Relaxed structures from a DFT study of these cases:
- Mg on In's site with added H near the interface of amorphous HfO2 on amorphous In3GaZn2O8
- Mg on In's site near the interface of amorphous HfO2 on amorphous In3GaZn2O8

They can include metastable forms and reference structures, such as a clean host or a free molecule. Learned potentials proposed many of the starting structures, and made any amorphous part.

A periodic cell (Ga10Hf40In29MgO160Zn20, charge +1), relaxed in r2SCAN:
260
Lattice="11 0 0 0 11 0 0 0 26.6804" pbc="T T T"
O 4.35 5.732 0.332
In 1.723 9.244 0.257
O 5.068 0.003 0.505
Ga 0.839 4.077 0.735
O 3.472 8.257 0.729
In 9.623 1.833 0.937
O 10.513 5.392 0.91
Zn 5.061 1.871 1.067
O 0.405 7.78 1.127
O 6.995 5.306 1.426
Zn 6.906 7.394 1.427
O 7.413 9.646 1.48
O 8.856 7.339 1.601
In 9.614 9.388 1.789
O 0.59 2.607 1.911
O 0.701 10.201 1.905
In 1.88 0.94 1.972
O 1.943 5.043 1.979
In 4.86 9.504 1.95
In 3.657 6.507 2.107
Zn 7.217 0.429 2.228
In 8.879 5.253 2.319
O 3.573 2.138 2.413
Zn 5.91 4.123 2.445
Ga 0.728 6.444 2.4
O 9.236 0.403 2.463
O 6.422 2.283 2.481
O 9.138 3.191 2.737
O 5.382 7.61 2.771
O 3.126 10.401 2.941
Zn 3.018 3.787 3.247
O 2.109 7.319 3.307
O 4.586 5.015 3.474
O 5.782 10.722 3.518
O 10.511 5.886 3.663
In 1.54 9.235 3.702
Zn 4.232 0.853 3.838
Zn 7.738 2.433 3.934
O 10.265 9.085 3.903
In 10.983 3.378 3.954
O 7.888 5.614 4.222
O 0.692 1.261 4.253
In 9.945 0.131 4.497
In 9.238 7.359 4.645
In 5.772 6.571 4.658
O 1.866 3.851 4.777
O 8.007 0.699 4.906
O 7.288 8.082 4.894
In 6.631 9.942 5.27
O 3.522 1.298 5.523
O 7.01 3.089 5.649
O 9.754 3.604 5.607
O 3.84 6.876 5.697
Ga 8.072 4.631 5.826
O 1.852 9.262 5.771
In 2.63 5.202 6.148
In 1.555 1.196 6.204
O 4.743 9.66 6.315
O 6.327 5.487 6.352
O 10.67 0.059 6.526
O 9.949 7.871 6.536
Ga 3.348 8.431 6.533
Ga 4.259 0.345 6.947
In 7.624 1.445 6.902
Zn 5.471 3.585 6.873
Zn 0.278 9.191 6.904
O 7.515 10.364 7.131
O 0.933 5.486 7.291
O 5.567 1.543 7.408
O 8.82 5.27 7.449
O 3.796 4.223 7.521
In 10.543 3.921 7.625
O 2.689 0.272 7.897
O 0.854 2.254 7.922
Ga 9.286 6.966 7.937
O 9.054 2.328 8.066
Zn 6.464 6.019 8.155
O 2.819 8.059 8.302
In 10.298 0.639 8.551
O 7.691 7.503 8.731
O 6.321 4.038 8.812
Zn 1.452 6.557 8.777
O 0.346 9.665 8.862
In 7.153 9.548 8.962
O 5.175 10.39 9.148
Zn 5.495 1.484 9.405
Zn 2.102 2.033 9.393
O 10.561 7.063 9.365
In 2.336 9.886 9.485
In 4.319 4.512 9.586
O 5.323 6.476 9.681
O 8.99 10.162 9.71
O 7.3 1.322 9.784
In 8.04 3.398 9.784
O 10.046 4.269 9.788
O 3.981 2.45 9.89
O 2.639 5.765 10.111
Mg 3.721 7.466 10.137
Ga 10.219 8.844 10.206
O 4.397 9.667 10.19
O 10.439 1.236 10.521
O 2.274 0.512 10.78
Ga 9.762 5.899 10.797
In 6.882 7.04 11.046
O 2.345 8.455 11.107
O 6.763 9.14 11.073
O 1.674 3.066 11.15
O 7.968 5.268 11.171
In 8.524 0.66 11.31
O 9.072 7.659 11.283
In 10.669 3.064 11.685
Ga 5.416 10.163 11.743
Zn 0.708 0.327 11.84
O 8.573 2.753 11.828
In 3.546 1.965 11.941
O 10.816 9.553 11.904
O 4.063 4.145 12.014
In 2.073 4.949 11.986
O 10.903 5.33 12.146
O 5.486 0.947 12.231
O 5.308 6.857 12.504
Zn 8.081 4.264 12.949
In 1.341 8.305 12.862
O 8.022 10.672 13.036
In 9.095 8.785 13.088
O 10.797 1.407 13.164
Ga 4.99 5.185 13.194
O 2.157 6.427 13.51
O 2.648 1.021 13.585
O 5.118 9.814 13.571
O 6.387 4.153 13.754
O 1.157 3.852 13.86
O 10.649 7.576 13.917
Zn 5.81 7.979 14.028
O 7.681 7.708 14.065
Hf 6.346 0.437 14.285
O 9.294 4.635 14.391
Hf 0.113 5.635 14.383
Zn 3.34 10.393 14.407
Hf 1.172 2.027 14.686
O 2.27 8.768 14.71
Zn 9.779 0.692 14.768
O 4.33 5.334 14.951
O 5.231 1.965 15.076
O 8.043 0.454 15.425
Hf 3.099 6.95 15.408
O 0.473 10.902 15.373
Zn 8.347 6.762 15.559
O 10.424 2.409 15.685
Hf 5.835 3.953 15.739
O 4.859 7.983 15.694
O 1.534 5.783 15.979
O 5.737 10.718 16.09
O 2.455 2.423 16.207
O 10.05 6 16.248
O 3.065 10.774 16.328
O 7.509 2.85 16.353
Hf 9.284 3.918 16.404
O 6.974 5.492 16.351
Hf 1.343 9.736 16.71
Hf 4.312 1.266 16.828
O 7.641 7.969 17.045
Hf 5.799 8.94 17.209
O 4.669 3.443 17.308
O 2.469 7.839 17.308
Hf 7.805 0.994 17.36
O 10.784 8.316 17.4
O 0.107 4.116 17.614
Hf 0.63 6.444 17.712
O 9.485 10.724 17.665
Hf 1.991 3.351 17.905
O 8.631 4.681 18.195
O 5.927 1.301 18.264
O 9.22 2.104 18.293
Hf 7.091 6.042 18.335
Hf 9.024 8.848 18.343
O 5.294 7.395 18.424
O 4.488 9.908 18.529
O 7.212 10.076 18.495
O 1.278 10.684 18.495
O 3.352 1.92 18.66
O 2.177 5.18 18.764
O 0.885 2.153 19.129
Hf 10.476 0.582 19.258
O 5.984 4.834 19.326
Hf 5.23 3.028 19.422
Hf 10.038 3.701 19.45
Hf 3.597 8.159 19.383
O 10.669 5.881 19.525
O 8.344 7.216 19.489
O 1.474 7.725 19.75
O 9.999 9.512 20.008
Hf 5.891 10.716 20.035
Hf 2.496 0.691 20.08
O 6.818 2.433 20.474
O 4.508 1.051 20.709
O 9.813 1.96 20.73
O 8.687 4.527 20.725
Hf 1.52 5.786 20.67
O 3.62 6.6 20.676
O 2.714 9.72 20.734
O 5.086 9.051 20.911
O 0.637 0.199 21.017
O 4.295 3.703 21.131
O 0.469 4.007 21.057
Hf 9.285 6.366 21.154
Hf 0.699 9.088 21.201
O 7.33 10.668 21.378
O 2.297 1.944 21.707
O 0.096 6.991 21.898
Hf 7.481 3.471 21.977
Hf 0.316 2.154 22.091
O 8.014 7.628 22.093
Hf 4.403 5.498 22.22
O 6.416 5.198 22.386
Hf 4.145 2.154 22.643
O 2.262 5.639 22.554
Hf 3.905 9.136 22.591
Hf 8.199 9.541 22.668
O 1.96 8.569 22.824
O 10.214 9.409 22.8
O 4.193 0.035 23.106
O 8.865 5.387 23.088
O 6.186 2.356 23.242
O 8.885 2.625 23.279
O 4.809 7.371 23.279
O 4.035 4.053 23.62
O 0.603 0.674 23.729
O 0.435 3.254 23.822
Hf 7.258 6.592 23.804
Hf 1.349 6.873 23.836
O 7.273 8.654 24.272
O 8.612 10.931 24.258
Hf 9.721 4.208 24.541
O 3.21 1.835 24.551
Hf 7.513 1.712 24.682
Hf 10.503 10.253 24.693
O 6.13 0.188 24.916
O 10.931 5.909 24.911
O 3.743 9.198 24.858
O 5.755 5.787 24.996
O 2.802 6.306 25.064
O 0.579 8.504 25.242
Hf 4.125 0.12 25.253
Hf 1.177 1.894 25.269
O 8.055 3.505 25.509
O 8.399 6.267 25.503
Hf 3.868 4.31 25.593
Hf 4.488 7.378 25.589
Hf 7.275 9.89 26.077
O 10.844 0.568 26.206
O 10.606 3.126 26.199
O 9.285 9.149 26.222
O 5.304 3.133 26.331
O 2.181 3.502 26.287
Zn 6.764 4.69 26.302
Hf 10.03 7.113 26.353
O 2.385 0.306 26.508
O 6.037 8.287 26.565
O 7.916 0.957 26.65

A periodic cell (Ga10Hf40In29MgO160Zn20, charge +1), relaxed in HSE06:
260
Lattice="11 0 0 0 11 0 0 0 26.6804" pbc="T T T"
O 4.338 5.777 0.335
In 1.713 9.234 0.255
O 5.04 0.033 0.524
Ga 0.827 4.076 0.75
O 3.47 8.282 0.725
O 10.508 5.399 0.934
In 9.641 1.823 0.958
Zn 5.07 1.894 1.075
O 0.402 7.791 1.127
O 7.02 5.314 1.438
Zn 6.9 7.399 1.417
O 7.422 9.666 1.466
O 8.853 7.357 1.576
In 9.593 9.405 1.795
In 1.902 0.947 1.877
O 0.587 2.589 1.913
In 4.853 9.517 1.942
O 0.68 10.227 1.883
O 1.935 5.063 1.972
In 3.658 6.53 2.114
Zn 7.205 0.435 2.24
O 3.547 2.169 2.378
Zn 5.915 4.135 2.434
In 8.885 5.283 2.358
Ga 0.724 6.457 2.399
O 9.214 0.42 2.499
O 6.41 2.286 2.538
O 9.144 3.22 2.785
O 5.382 7.631 2.769
O 3.106 10.424 2.89
Zn 3.007 3.812 3.243
O 2.106 7.359 3.274
O 4.592 5.037 3.458
O 5.77 10.713 3.53
In 1.513 9.265 3.646
O 10.495 5.965 3.671
Zn 4.223 0.875 3.769
O 10.237 9.108 3.893
Zn 7.737 2.434 3.989
In 10.965 3.38 3.988
O 0.592 1.315 4.32
O 7.9 5.647 4.26
In 9.912 0.117 4.54
In 5.787 6.582 4.654
In 9.247 7.396 4.698
O 1.84 3.939 4.754
O 7.289 8.108 4.909
O 7.99 0.684 4.995
In 6.611 9.948 5.297
O 3.45 1.38 5.416
O 3.83 6.901 5.647
O 7.053 3.11 5.714
O 9.783 3.686 5.655
O 1.825 9.331 5.689
Ga 8.087 4.668 5.87
In 2.613 5.241 6.149
In 1.503 1.211 6.201
O 4.698 9.729 6.293
O 6.332 5.539 6.371
Ga 3.315 8.474 6.421
O 10.657 0.024 6.563
O 9.959 7.91 6.583
Ga 4.238 0.458 6.788
Zn 5.5 3.645 6.913
In 7.577 1.436 6.987
Zn 0.36 9.181 6.989
O 7.316 10.374 7.227
O 5.512 1.595 7.408
O 0.999 5.475 7.395
O 3.81 4.314 7.519
O 8.835 5.324 7.483
In 10.545 3.957 7.662
O 2.721 0.375 7.81
O 0.828 2.261 7.928
Ga 9.248 7.029 7.981
O 9.044 2.312 8.099
O 2.699 8.154 8.146
Zn 6.413 6.087 8.185
In 10.318 0.62 8.559
O 6.323 4.112 8.828
Zn 1.584 6.616 8.818
O 7.635 7.557 8.764
O 0.469 9.721 8.95
In 6.95 9.612 9.071
In 2.66 9.925 9.324
Zn 5.346 1.325 9.4
Zn 2.113 2.033 9.378
O 10.573 7.084 9.384
In 4.292 4.554 9.566
O 7.208 1.284 9.738
O 8.943 10.109 9.678
O 4.858 10.362 9.668
In 7.999 3.386 9.768
O 10.024 4.253 9.802
O 5.278 6.49 9.775
O 3.968 2.523 9.892
Ga 10.251 8.873 10.182
O 2.643 5.829 10.285
O 10.401 1.172 10.528
O 2.35 0.462 10.713
Ga 9.784 5.898 10.798
In 6.944 7.029 11.03
Mg 3.938 7.144 11.055
O 2.593 8.608 11.116
O 6.583 9.071 11.113
In 8.456 0.629 11.241
O 1.626 3.004 11.152
O 7.998 5.27 11.188
O 9.085 7.68 11.278
In 10.617 3.008 11.634
Ga 5.171 10.173 11.598
Zn 0.762 0.318 11.775
O 8.525 2.718 11.781
In 3.559 1.948 11.928
O 10.945 9.479 11.895
O 4.014 4.102 12.088
In 2.02 4.836 12.065
O 3.623 9.06 12.066
O 5.446 0.918 12.232
O 10.88 5.292 12.167
O 5.301 6.748 12.512
Zn 8.07 4.235 12.939
In 1.316 8.321 12.971
O 8.123 10.654 12.996
O 10.861 1.416 13.13
In 9.089 8.76 13.077
Ga 4.975 5.096 13.263
O 2.273 6.508 13.4
O 2.654 0.997 13.556
O 5.258 9.867 13.665
O 6.391 4.091 13.777
O 1.199 3.88 13.899
O 10.62 7.546 13.924
O 7.685 7.637 14.011
Zn 5.828 8.01 13.974
Hf 6.382 0.439 14.25
O 9.275 4.59 14.399
Hf 0.058 5.599 14.387
Zn 3.411 10.368 14.368
Zn 9.817 0.703 14.717
Hf 1.212 2.006 14.68
O 2.253 8.769 14.764
O 4.328 5.302 15
O 5.22 1.929 15.088
O 8.094 0.429 15.38
Hf 3.125 6.955 15.423
O 0.514 10.915 15.375
Zn 8.309 6.726 15.551
O 10.459 2.412 15.652
O 4.883 7.982 15.671
Hf 5.847 3.9 15.768
O 1.51 5.828 15.918
O 2.469 2.393 16.223
O 10.03 5.957 16.245
O 5.868 10.774 16.177
O 3.127 10.74 16.306
O 7.513 2.799 16.35
Hf 9.285 3.868 16.422
O 6.974 5.451 16.368
Hf 1.384 9.733 16.7
Hf 4.351 1.232 16.856
O 7.654 7.949 17.036
Hf 5.816 8.933 17.203
Hf 7.798 0.921 17.322
O 4.699 3.391 17.331
O 2.499 7.813 17.308
O 10.81 8.295 17.39
O 0.118 4.099 17.611
Hf 0.634 6.416 17.691
O 9.482 10.691 17.662
Hf 1.997 3.317 17.913
O 8.636 4.652 18.201
O 5.957 1.276 18.323
O 9.237 2.075 18.256
Hf 7.092 6.021 18.342
Hf 9.044 8.817 18.339
O 5.32 7.39 18.423
O 4.505 9.891 18.527
O 7.227 10.028 18.514
O 1.296 10.682 18.485
O 3.366 1.905 18.677
O 2.173 5.165 18.738
O 0.896 2.134 19.134
Hf 10.485 0.567 19.241
O 5.986 4.816 19.322
Hf 10.036 3.678 19.445
Hf 3.625 8.143 19.4
Hf 5.248 3.004 19.451
O 10.68 5.875 19.518
O 8.353 7.195 19.488
O 1.502 7.716 19.76
O 10.021 9.497 19.994
Hf 5.896 10.696 20.033
Hf 2.501 0.684 20.09
O 6.825 2.449 20.52
O 4.517 1.036 20.722
O 9.829 1.944 20.711
O 8.701 4.514 20.73
Hf 1.528 5.779 20.655
O 3.627 6.562 20.663
O 2.718 9.715 20.741
O 5.072 9.03 20.91
O 0.643 0.192 21.008
O 0.475 3.997 21.042
Hf 9.296 6.351 21.146
O 4.307 3.693 21.156
Hf 0.709 9.08 21.196
O 7.326 10.64 21.38
O 2.304 1.933 21.716
O 0.104 6.984 21.891
Hf 7.483 3.495 22.007
Hf 0.322 2.15 22.078
O 8.041 7.618 22.102
Hf 4.394 5.495 22.237
O 6.41 5.217 22.398
O 2.258 5.639 22.548
Hf 3.902 9.142 22.598
Hf 4.155 2.154 22.654
Hf 8.209 9.532 22.67
O 1.962 8.565 22.825
O 10.223 9.411 22.8
O 4.208 0.038 23.119
O 8.856 5.368 23.081
O 6.193 2.365 23.267
O 8.887 2.623 23.287
O 4.794 7.376 23.277
O 4.036 4.052 23.641
O 0.598 0.682 23.721
O 0.423 3.254 23.817
Hf 7.265 6.592 23.804
Hf 1.347 6.871 23.829
O 7.281 8.649 24.27
O 8.614 10.918 24.262
O 3.209 1.83 24.561
Hf 9.717 4.218 24.552
Hf 7.532 1.713 24.683
Hf 10.513 10.258 24.69
O 6.139 0.199 24.943
O 10.934 5.915 24.918
O 3.745 9.206 24.85
O 5.758 5.815 25.007
O 2.808 6.312 25.054
O 0.585 8.511 25.242
Hf 4.129 0.121 25.256
Hf 1.168 1.914 25.251
O 8.043 3.513 25.495
O 8.415 6.256 25.491
Hf 3.85 4.345 25.607
Hf 4.489 7.397 25.591
Hf 7.299 9.895 26.069
O 10.844 0.589 26.192
O 10.595 3.135 26.21
O 9.302 9.157 26.223
O 2.166 3.511 26.287
Zn 6.769 4.704 26.307
O 5.282 3.202 26.39
Hf 10.026 7.118 26.367
O 2.371 0.285 26.489
O 6.036 8.316 26.562
O 7.941 0.972 26.652

A periodic cell (Ga10Hf40In29MgO160Zn20, charge +1), relaxed in HSE06:
260
Lattice="11 0 0 0 11 0 0 0 26.6804" pbc="T T T"
O 4.331 5.763 0.332
In 1.712 9.228 0.26
O 5.04 0.017 0.533
Ga 0.826 4.063 0.746
O 3.465 8.27 0.732
O 10.509 5.387 0.929
In 9.637 1.812 0.951
Zn 5.056 1.883 1.065
O 0.4 7.777 1.128
O 7.005 5.303 1.436
Zn 6.901 7.396 1.421
O 7.432 9.642 1.466
O 8.856 7.341 1.592
In 9.604 9.39 1.798
In 1.887 0.929 1.907
O 0.579 2.582 1.912
In 4.842 9.501 1.949
O 0.69 10.201 1.906
O 1.927 5.038 1.986
In 3.653 6.511 2.108
Zn 7.203 0.42 2.211
In 8.876 5.264 2.337
O 3.538 2.152 2.372
Zn 5.907 4.121 2.434
Ga 0.719 6.441 2.396
O 9.217 0.405 2.495
O 6.387 2.266 2.542
O 9.128 3.202 2.771
O 5.374 7.614 2.774
O 3.107 10.407 2.927
Zn 2.997 3.789 3.248
O 2.105 7.329 3.28
O 4.577 5.018 3.461
O 5.783 10.692 3.527
O 10.497 5.921 3.668
In 1.533 9.234 3.686
Zn 4.254 0.876 3.755
O 10.253 9.095 3.906
Zn 7.73 2.398 3.978
In 10.951 3.388 3.966
O 7.891 5.632 4.237
O 0.607 1.312 4.294
In 9.926 0.118 4.529
In 5.779 6.565 4.648
In 9.244 7.373 4.677
O 1.842 3.859 4.786
O 7.286 8.081 4.916
O 8.001 0.661 4.994
In 6.622 9.928 5.296
O 3.483 1.391 5.4
O 9.754 3.658 5.634
O 7.034 3.074 5.699
O 3.841 6.867 5.694
O 1.833 9.2 5.747
Ga 8.059 4.641 5.835
In 2.632 5.196 6.149
In 1.524 1.327 6.173
O 6.31 5.485 6.342
O 4.703 9.704 6.297
Ga 3.348 8.433 6.49
O 10.685 0.07 6.551
O 9.934 7.926 6.56
Ga 4.233 0.435 6.771
Zn 5.477 3.601 6.909
Zn 0.309 9.219 6.949
In 7.574 1.422 6.984
O 7.331 10.36 7.224
O 0.934 5.482 7.271
O 5.508 1.556 7.419
O 8.799 5.345 7.443
O 3.793 4.266 7.545
In 10.498 3.961 7.636
O 2.691 0.371 7.748
O 0.833 2.311 7.919
Ga 9.213 7.055 7.952
O 9.039 2.309 8.094
Zn 6.508 6.02 8.152
O 2.87 8.101 8.298
In 10.337 0.638 8.554
O 7.626 7.575 8.748
O 6.344 4.053 8.807
Zn 1.403 6.529 8.761
O 0.485 9.701 8.915
In 6.984 9.641 9.085
In 2.6 10.038 9.334
Zn 5.346 1.274 9.413
Zn 2.081 2.137 9.4
O 10.542 7.093 9.353
In 4.343 4.502 9.604
O 7.214 1.23 9.731
O 5.34 6.424 9.691
O 8.986 10.128 9.669
O 4.804 10.317 9.678
In 8.013 3.371 9.773
O 10.014 4.285 9.775
O 3.978 2.486 9.891
Mg 3.748 7.384 9.974
O 2.597 5.812 10.122
Ga 10.264 8.877 10.182
O 10.417 1.218 10.517
O 2.296 0.55 10.703
Ga 9.749 5.918 10.798
O 1.645 3.091 11.144
In 6.884 7.045 11.065
O 2.686 8.63 11.079
O 6.581 9.101 11.096
In 8.484 0.646 11.246
O 7.978 5.292 11.176
O 9.085 7.704 11.273
Ga 5.146 10.155 11.632
In 10.643 3.059 11.656
Zn 0.747 0.343 11.796
O 8.541 2.74 11.77
In 3.567 1.98 11.936
O 0.003 9.481 11.868
O 4.048 4.164 12.007
In 2.066 4.946 12.004
O 10.897 5.325 12.131
O 3.509 9.236 12.12
O 5.441 0.922 12.221
O 5.394 6.801 12.548
Zn 8.07 4.259 12.937
In 1.394 8.345 12.953
O 8.152 10.668 12.99
O 10.856 1.446 13.13
In 9.133 8.777 13.083
Ga 4.999 5.16 13.213
O 2.201 6.491 13.454
O 2.657 1.038 13.555
O 6.377 4.084 13.739
O 5.263 9.89 13.689
O 1.207 3.9 13.861
O 10.669 7.582 13.909
Zn 5.847 8.027 13.997
O 7.724 7.731 14.075
Hf 6.394 0.454 14.248
O 9.299 4.624 14.373
Hf 0.103 5.634 14.374
Zn 3.407 10.398 14.371
Zn 9.831 0.717 14.731
Hf 1.219 2.052 14.671
O 2.273 8.774 14.787
O 4.338 5.318 14.963
O 5.223 1.938 15.075
O 8.105 0.435 15.377
Hf 3.137 6.96 15.436
O 0.526 10.93 15.369
O 10.464 2.437 15.648
Zn 8.339 6.753 15.56
Hf 5.851 3.917 15.734
O 4.891 7.992 15.691
O 1.533 5.819 15.945
O 2.472 2.422 16.218
O 10.054 5.977 16.235
O 5.884 10.797 16.189
O 7.523 2.811 16.327
O 6.993 5.458 16.347
O 3.133 10.764 16.311
Hf 9.287 3.897 16.4
Hf 1.391 9.747 16.692
Hf 4.363 1.256 16.852
O 7.652 7.95 17.058
Hf 5.82 8.949 17.211
Hf 7.799 0.933 17.316
O 4.723 3.402 17.314
O 2.51 7.818 17.326
O 10.816 8.306 17.392
O 0.112 4.108 17.612
Hf 0.64 6.428 17.698
O 9.485 10.697 17.658
Hf 1.988 3.329 17.913
O 8.638 4.662 18.19
O 5.96 1.291 18.325
O 9.232 2.078 18.263
Hf 7.097 6.032 18.33
Hf 9.047 8.825 18.341
O 5.321 7.4 18.428
O 4.507 9.9 18.536
O 7.233 10.042 18.523
O 1.3 10.69 18.483
O 3.369 1.927 18.675
O 2.174 5.168 18.748
O 0.893 2.139 19.132
Hf 10.484 0.571 19.241
O 5.989 4.83 19.318
Hf 5.252 3.02 19.442
Hf 10.03 3.68 19.439
Hf 3.622 8.147 19.393
O 10.678 5.877 19.521
O 8.356 7.197 19.491
O 1.494 7.717 19.762
O 10.021 9.505 19.998
Hf 5.901 10.706 20.038
Hf 2.504 0.687 20.08
O 6.819 2.452 20.524
O 4.513 1.037 20.724
O 9.827 1.945 20.714
O 8.695 4.513 20.727
Hf 1.524 5.78 20.659
O 3.624 6.573 20.669
O 2.718 9.716 20.739
O 5.079 9.039 20.917
O 0.647 0.195 21.006
O 0.471 3.997 21.045
Hf 9.294 6.349 21.144
O 4.307 3.695 21.152
Hf 0.71 9.083 21.196
O 7.326 10.647 21.393
O 2.305 1.933 21.714
O 0.1 6.982 21.896
Hf 7.484 3.493 22.009
Hf 0.324 2.15 22.074
O 8.039 7.613 22.106
Hf 4.392 5.493 22.231
O 6.407 5.213 22.399
O 2.258 5.635 22.549
Hf 4.153 2.149 22.65
Hf 3.903 9.139 22.593
Hf 8.206 9.527 22.672
O 1.961 8.563 22.825
O 10.22 9.41 22.802
O 4.206 0.034 23.124
O 8.85 5.357 23.085
O 6.192 2.361 23.272
O 8.883 2.615 23.293
O 4.794 7.373 23.282
O 4.033 4.047 23.635
O 0.597 0.674 23.725
O 0.422 3.245 23.819
Hf 7.262 6.585 23.803
Hf 1.345 6.869 23.826
O 7.279 8.642 24.274
O 8.61 10.91 24.273
O 3.207 1.824 24.564
Hf 9.716 4.206 24.551
Hf 7.526 1.706 24.686
Hf 10.512 10.25 24.691
O 10.93 5.91 24.914
O 3.74 9.199 24.855
O 6.135 0.19 24.951
O 5.754 5.805 25.007
O 2.804 6.305 25.054
O 0.585 8.503 25.246
Hf 4.125 0.114 25.259
Hf 1.169 1.902 25.254
O 8.045 3.501 25.506
O 8.41 6.251 25.496
Hf 3.847 4.335 25.599
Hf 4.485 7.388 25.587
Hf 7.297 9.88 26.069
O 10.845 0.575 26.199
O 10.594 3.122 26.209
O 9.302 9.144 26.226
O 2.164 3.506 26.284
Zn 6.764 4.694 26.303
O 5.28 3.189 26.383
Hf 10.027 7.108 26.361
O 2.372 0.278 26.503
O 6.031 8.305 26.566
O 7.93 0.96 26.665
